Relaxed structures from a DFT study of an adlayer of atomic N on N-terminated ε-TaN(10-11)

They can include metastable forms and reference structures, such as a clean host or a free molecule. Learned potentials proposed many of the starting structures, and made any amorphous part.

A slab (N62Ta48), relaxed in rev-vdW-DF2 with the first 56 atoms held:
110
Lattice="10.7408 0 0 0 10.4199 0 0 0 25" pbc="T T F"
N 3.712 1.023 6
N 9.083 3.628 6
N 3.712 6.233 6
N 9.083 8.838 6
Ta 5.541 0 6.553
Ta 0.17 2.605 6.553
Ta 5.541 5.21 6.553
Ta 0.17 7.815 6.553
Ta 2.224 0 6.961
N 7.594 0.559 6.961
Ta 7.594 2.605 6.961
N 2.224 3.164 6.961
Ta 2.224 5.21 6.961
N 7.594 5.769 6.961
Ta 7.594 7.815 6.961
N 2.224 8.374 6.961
Ta 9.648 0 7.369
Ta 4.277 2.605 7.369
Ta 9.648 5.21 7.369
Ta 4.277 7.815 7.369
N 0.735 1.023 7.922
N 6.106 3.628 7.922
N 0.735 6.233 7.922
N 6.106 8.838 7.922
N 5.292 1.023 8.447
N 10.662 3.628 8.447
N 5.292 6.233 8.447
N 10.662 8.838 8.447
Ta 7.12 0 9
Ta 1.75 2.605 9
Ta 7.12 5.21 9
Ta 1.75 7.815 9
Ta 3.803 0 9.408
N 9.174 0.559 9.408
Ta 9.174 2.605 9.408
N 3.803 3.164 9.408
Ta 3.803 5.21 9.408
N 9.174 5.769 9.408
Ta 9.174 7.815 9.408
N 3.803 8.374 9.408
Ta 0.486 0 9.816
Ta 5.857 2.605 9.816
Ta 0.486 5.21 9.816
Ta 5.857 7.815 9.816
N 2.315 1.023 10.369
N 7.685 3.628 10.369
N 2.315 6.233 10.369
N 7.685 8.838 10.369
N 6.872 1.023 10.894
N 1.501 3.628 10.894
N 6.872 6.233 10.894
N 1.501 8.838 10.894
Ta 8.7 0 11.447
Ta 3.33 2.605 11.447
Ta 8.7 5.21 11.447
Ta 3.33 7.815 11.447
N 5.386 3.142 11.779
N 0.003 5.773 11.849
Ta 5.392 0.019 11.868
N 0.038 0.558 11.883
Ta 10.714 2.616 11.876
Ta 5.367 5.209 11.895
Ta 0.001 7.816 11.906
N 5.385 8.387 11.87
Ta 7.445 7.845 12.223
Ta 2.089 0.025 12.283
Ta 7.451 2.609 12.252
Ta 2.024 5.192 12.318
N 9.202 3.64 12.791
N 3.959 1.045 12.864
N 3.837 6.259 12.862
N 9.238 8.845 12.885
N 8.501 1.068 13.212
N 8.396 6.322 13.22
N 3.009 8.844 13.243
N 2.87 3.507 13.255
N 5.261 4.467 13.827
Ta 10.133 5.117 13.898
Ta 4.871 7.838 13.912
Ta 10.321 0.14 14.073
Ta 5.14 2.47 14.063
N 6.812 8.462 14.175
Ta 7.182 0.015 14.426
N 1.806 0.687 14.372
N 7.126 3.151 14.423
N 1.309 5.107 14.411
Ta 7.037 5.327 14.439
Ta 1.281 2.908 14.489
N 3.295 3.346 14.607
Ta 9.216 7.64 14.765
Ta 1.774 7.989 14.756
Ta 3.782 10.305 14.752
Ta 8.943 2.543 14.925
Ta 3.978 5.364 15.044
N 2.096 6.028 15.096
N 0.87 1.112 15.347
N 5.588 6.451 15.337
N 0.026 8.96 15.255
N 5.658 0.721 15.41
N 8.877 5.456 15.406
N 7.598 8.601 15.364
N 8.88 0.693 15.517
N 3.418 8.617 15.677
N 4.611 1.529 15.797
N 0.051 7.757 16.014
N 1.07 3.54 16.721
N 10.659 3.307 16.841
N 9.499 3.045 16.958
N 4.106 4.595 17.113
N 4.15 4.197 18.146

A slab (N62Ta48), relaxed in rev-vdW-DF2 with the first 56 atoms held:
110
Lattice="10.7408 0 0 0 10.4199 0 0 0 25" pbc="T T F"
N 3.712 1.023 6
N 9.083 3.628 6
N 3.712 6.233 6
N 9.083 8.838 6
Ta 5.541 0 6.553
Ta 0.17 2.605 6.553
Ta 5.541 5.21 6.553
Ta 0.17 7.815 6.553
Ta 2.224 0 6.961
N 7.594 0.559 6.961
Ta 7.594 2.605 6.961
N 2.224 3.164 6.961
Ta 2.224 5.21 6.961
N 7.594 5.769 6.961
Ta 7.594 7.815 6.961
N 2.224 8.374 6.961
Ta 9.648 0 7.369
Ta 4.277 2.605 7.369
Ta 9.648 5.21 7.369
Ta 4.277 7.815 7.369
N 0.735 1.023 7.922
N 6.106 3.628 7.922
N 0.735 6.233 7.922
N 6.106 8.838 7.922
N 5.292 1.023 8.447
N 10.662 3.628 8.447
N 5.292 6.233 8.447
N 10.662 8.838 8.447
Ta 7.12 0 9
Ta 1.75 2.605 9
Ta 7.12 5.21 9
Ta 1.75 7.815 9
Ta 3.803 0 9.408
N 9.174 0.559 9.408
Ta 9.174 2.605 9.408
N 3.803 3.164 9.408
Ta 3.803 5.21 9.408
N 9.174 5.769 9.408
Ta 9.174 7.815 9.408
N 3.803 8.374 9.408
Ta 0.486 0 9.816
Ta 5.857 2.605 9.816
Ta 0.486 5.21 9.816
Ta 5.857 7.815 9.816
N 2.315 1.023 10.369
N 7.685 3.628 10.369
N 2.315 6.233 10.369
N 7.685 8.838 10.369
N 6.872 1.023 10.894
N 1.501 3.628 10.894
N 6.872 6.233 10.894
N 1.501 8.838 10.894
Ta 8.7 0 11.447
Ta 3.33 2.605 11.447
Ta 8.7 5.21 11.447
Ta 3.33 7.815 11.447
N 5.377 3.171 11.831
Ta 5.389 0.002 11.867
N 0.024 0.569 11.88
Ta 5.423 5.217 11.914
N 5.384 8.386 11.905
Ta 0.107 2.612 11.959
N 0.004 5.789 11.981
Ta 10.73 7.837 12.001
Ta 2.081 0.013 12.219
Ta 7.453 2.588 12.196
Ta 2.089 5.338 12.321
Ta 7.432 7.806 12.285
N 3.917 1.039 12.836
N 3.938 6.273 12.801
N 9.275 3.574 12.895
N 9.207 8.853 13.021
N 2.617 3.562 13.115
N 8.4 1.039 13.232
N 8.169 6.072 13.2
N 3.006 8.873 13.209
Ta 10.296 0.065 14.01
Ta 5.027 2.434 13.999
Ta 4.67 7.824 14.042
N 1.543 0.776 14.15
N 5.977 4.384 14.145
Ta 9.841 5.204 14.132
N 0.656 1.945 14.247
N 6.898 3.238 14.218
N 6.721 8.211 14.273
N 3.068 3.346 14.403
Ta 1.685 7.994 14.538
Ta 7.116 10.313 14.469
N 2.069 5.926 14.566
Ta 3.556 0.009 14.727
Ta 8.766 2.528 14.775
N 0.983 5.083 14.819
Ta 6.926 6.135 14.945
Ta 9.346 7.911 15.181
N 5.526 0.747 15.301
N 0.288 9.199 15.394
N 8.825 0.66 15.5
Ta 3.78 4.954 15.527
N 7.433 8.554 15.523
N 3.265 8.724 15.591
Ta 1.294 3.384 15.714
N 8.872 6.05 15.655
N 4.99 6.745 15.683
N 4.508 1.591 15.773
N 0.149 8.161 16.334
N 5.546 5.736 16.437
N 2.658 4.279 16.82
N 8.491 3.151 16.908
N 9.636 2.997 17.171
N 0.048 2.833 17.419

A slab (N62Ta48), relaxed in rev-vdW-DF2 with the first 56 atoms held:
110
Lattice="10.7408 0 0 0 10.4199 0 0 0 25" pbc="T T F"
N 3.712 1.023 6
N 9.083 3.628 6
N 3.712 6.233 6
N 9.083 8.838 6
Ta 5.541 0 6.553
Ta 0.17 2.605 6.553
Ta 5.541 5.21 6.553
Ta 0.17 7.815 6.553
Ta 2.224 0 6.961
N 7.594 0.559 6.961
Ta 7.594 2.605 6.961
N 2.224 3.164 6.961
Ta 2.224 5.21 6.961
N 7.594 5.769 6.961
Ta 7.594 7.815 6.961
N 2.224 8.374 6.961
Ta 9.648 0 7.369
Ta 4.277 2.605 7.369
Ta 9.648 5.21 7.369
Ta 4.277 7.815 7.369
N 0.735 1.023 7.922
N 6.106 3.628 7.922
N 0.735 6.233 7.922
N 6.106 8.838 7.922
N 5.292 1.023 8.447
N 10.662 3.628 8.447
N 5.292 6.233 8.447
N 10.662 8.838 8.447
Ta 7.12 0 9
Ta 1.75 2.605 9
Ta 7.12 5.21 9
Ta 1.75 7.815 9
Ta 3.803 0 9.408
N 9.174 0.559 9.408
Ta 9.174 2.605 9.408
N 3.803 3.164 9.408
Ta 3.803 5.21 9.408
N 9.174 5.769 9.408
Ta 9.174 7.815 9.408
N 3.803 8.374 9.408
Ta 0.486 0 9.816
Ta 5.857 2.605 9.816
Ta 0.486 5.21 9.816
Ta 5.857 7.815 9.816
N 2.315 1.023 10.369
N 7.685 3.628 10.369
N 2.315 6.233 10.369
N 7.685 8.838 10.369
N 6.872 1.023 10.894
N 1.501 3.628 10.894
N 6.872 6.233 10.894
N 1.501 8.838 10.894
Ta 8.7 0 11.447
Ta 3.33 2.605 11.447
Ta 8.7 5.21 11.447
Ta 3.33 7.815 11.447
Ta 5.362 5.226 11.816
N 5.407 8.4 11.834
Ta 5.372 0.028 11.872
N 0.025 0.563 11.888
Ta 10.711 2.62 11.879
N 5.356 3.202 11.913
N 0.006 5.754 11.88
Ta 0.019 7.799 11.876
Ta 7.487 7.819 12.179
Ta 2.094 -0.001 12.291
Ta 7.402 2.614 12.269
Ta 2.066 5.277 12.401
N 3.934 6.247 12.727
N 3.896 1.024 12.846
N 9.177 3.615 12.837
N 9.28 8.821 12.848
N 8.403 1.033 13.214
N 2.845 3.561 13.229
N 8.427 6.298 13.192
N 3.082 8.784 13.286
Ta 4.984 7.764 13.814
Ta 10.113 5.132 13.939
Ta 10.342 0.017 14.005
N 6.978 8.43 14.075
Ta 5.072 2.268 14.179
N 1.755 0.638 14.351
N 7.099 3.198 14.419
Ta 1.323 2.841 14.537
N 3.352 3.388 14.536
Ta 7.113 5.327 14.504
Ta 7.083 10.384 14.455
N 1.226 4.979 14.581
Ta 1.704 7.862 14.623
N 2.258 5.857 14.701
Ta 9.095 7.673 14.731
Ta 9.008 2.389 14.844
Ta 3.698 10.052 14.879
N 5.964 3.754 15.226
N 10.734 8.835 15.262
N 0.826 1.039 15.353
N 5.686 6.555 15.41
N 8.793 0.509 15.474
N 5.557 0.656 15.49
N 8.775 5.59 15.454
N 7.179 8.32 15.541
Ta 4.109 5.107 15.569
N 4.388 1.337 15.834
N 10.705 7.595 15.918
N 2.895 8.663 15.892
N 5.882 7.82 15.986
N 10.56 3.174 16.84
N 0.979 3.356 16.788
N 9.376 2.958 16.869
N 3.685 4.887 17.215

A slab (N62Ta48), relaxed in rev-vdW-DF2 with the first 56 atoms held:
110
Lattice="10.7408 0 0 0 10.4199 0 0 0 25" pbc="T T F"
N 3.712 1.023 6
N 9.083 3.628 6
N 3.712 6.233 6
N 9.083 8.838 6
Ta 5.541 0 6.553
Ta 0.17 2.605 6.553
Ta 5.541 5.21 6.553
Ta 0.17 7.815 6.553
Ta 2.224 0 6.961
N 7.594 0.559 6.961
Ta 7.594 2.605 6.961
N 2.224 3.164 6.961
Ta 2.224 5.21 6.961
N 7.594 5.769 6.961
Ta 7.594 7.815 6.961
N 2.224 8.374 6.961
Ta 9.648 0 7.369
Ta 4.277 2.605 7.369
Ta 9.648 5.21 7.369
Ta 4.277 7.815 7.369
N 0.735 1.023 7.922
N 6.106 3.628 7.922
N 0.735 6.233 7.922
N 6.106 8.838 7.922
N 5.292 1.023 8.447
N 10.662 3.628 8.447
N 5.292 6.233 8.447
N 10.662 8.838 8.447
Ta 7.12 0 9
Ta 1.75 2.605 9
Ta 7.12 5.21 9
Ta 1.75 7.815 9
Ta 3.803 0 9.408
N 9.174 0.559 9.408
Ta 9.174 2.605 9.408
N 3.803 3.164 9.408
Ta 3.803 5.21 9.408
N 9.174 5.769 9.408
Ta 9.174 7.815 9.408
N 3.803 8.374 9.408
Ta 0.486 0 9.816
Ta 5.857 2.605 9.816
Ta 0.486 5.21 9.816
Ta 5.857 7.815 9.816
N 2.315 1.023 10.369
N 7.685 3.628 10.369
N 2.315 6.233 10.369
N 7.685 8.838 10.369
N 6.872 1.023 10.894
N 1.501 3.628 10.894
N 6.872 6.233 10.894
N 1.501 8.838 10.894
Ta 8.7 0 11.447
Ta 3.33 2.605 11.447
Ta 8.7 5.21 11.447
Ta 3.33 7.815 11.447
Ta 10.725 2.616 11.848
Ta 5.413 5.176 11.845
Ta 5.367 0.052 11.887
N 0.01 0.569 11.852
N 5.367 3.138 11.894
N 0.03 5.78 11.891
Ta 10.732 7.827 11.889
N 5.402 8.431 11.906
Ta 2.077 0.015 12.216
Ta 7.405 2.589 12.257
Ta 2.092 5.268 12.308
Ta 7.45 7.851 12.264
N 9.213 3.6 12.762
N 3.987 6.29 12.807
N 3.838 1.033 12.896
N 9.25 8.835 12.862
N 2.904 3.603 13.25
N 8.431 6.248 13.217
N 3.068 8.874 13.213
N 8.365 0.988 13.305
Ta 10.193 5.207 13.938
Ta 10.239 10.389 13.919
Ta 4.776 7.935 14.079
N 6.746 8.608 14.126
N 1.412 0.668 14.153
Ta 5.138 2.138 14.182
Ta 1.421 2.701 14.409
N 7.081 3.016 14.442
N 2.171 5.841 14.397
Ta 4.313 5.132 14.504
Ta 1.715 7.831 14.455
N 3.403 3.295 14.598
Ta 7.383 5.156 14.568
Ta 9.135 2.574 14.672
Ta 3.279 0 14.851
Ta 7.476 0.112 15.092
N 0.975 5.881 15.127
N 6.005 3.777 15.199
Ta 9.326 7.636 15.172
N 7.593 8.584 15.262
N 0.237 8.946 15.352
N 9.253 0.682 15.579
N 1.715 1.011 15.582
N 3.256 8.624 15.565
N 8.794 5.822 15.705
N 5.095 6.505 15.753
N 5.647 1.123 16.026
N 4.361 1.289 16.076
N 5.39 7.561 16.236
N 10.453 8.43 16.509
N 1.2 3.474 16.575
N 9.595 3.135 16.726
N 0.037 3.293 16.675
N 6.555 0.745 16.806
